Relaxed structures: PdSn4 with Pb on 6 of 16 Sn sites

The cell and atoms relaxed within their starting symmetry. The learned potential PET-MAD chose the sites of any additives.

The crystal (Pb6Pd4Sn10), relaxed in r2SCAN:
20
Lattice="6.7848 -0.0069 -0.047 3.2558 8.7874 -0.0061 3.2058 -1.1175 8.5569" pbc="T T T"
Sn 6.117 1.89 0.468
Sn 8.304 7.779 0.468
Pb 5.205 8.067 0.826
Pb 7.599 4.696 2.097
Pd 10.004 6.374 2.139
Pd 1.604 1.841 2.167
Pb 4.032 3.531 2.178
Sn 6.478 0.131 3.222
Sn 3.454 0.425 3.745
Sn 5.502 6.332 3.784
Sn 8.339 2.76 4.742
Sn 9.323 5.797 4.792
Pb 5.233 3.122 5.222
Pb 7.495 -0.202 6.276
Pd 3.234 1.281 6.414
Pd 4.886 5.8 6.414
Sn 7.176 7.369 6.405
Pb 9.68 3.956 7.557
Sn 5.462 1.367 8.094
Sn 6.552 4.321 8.074
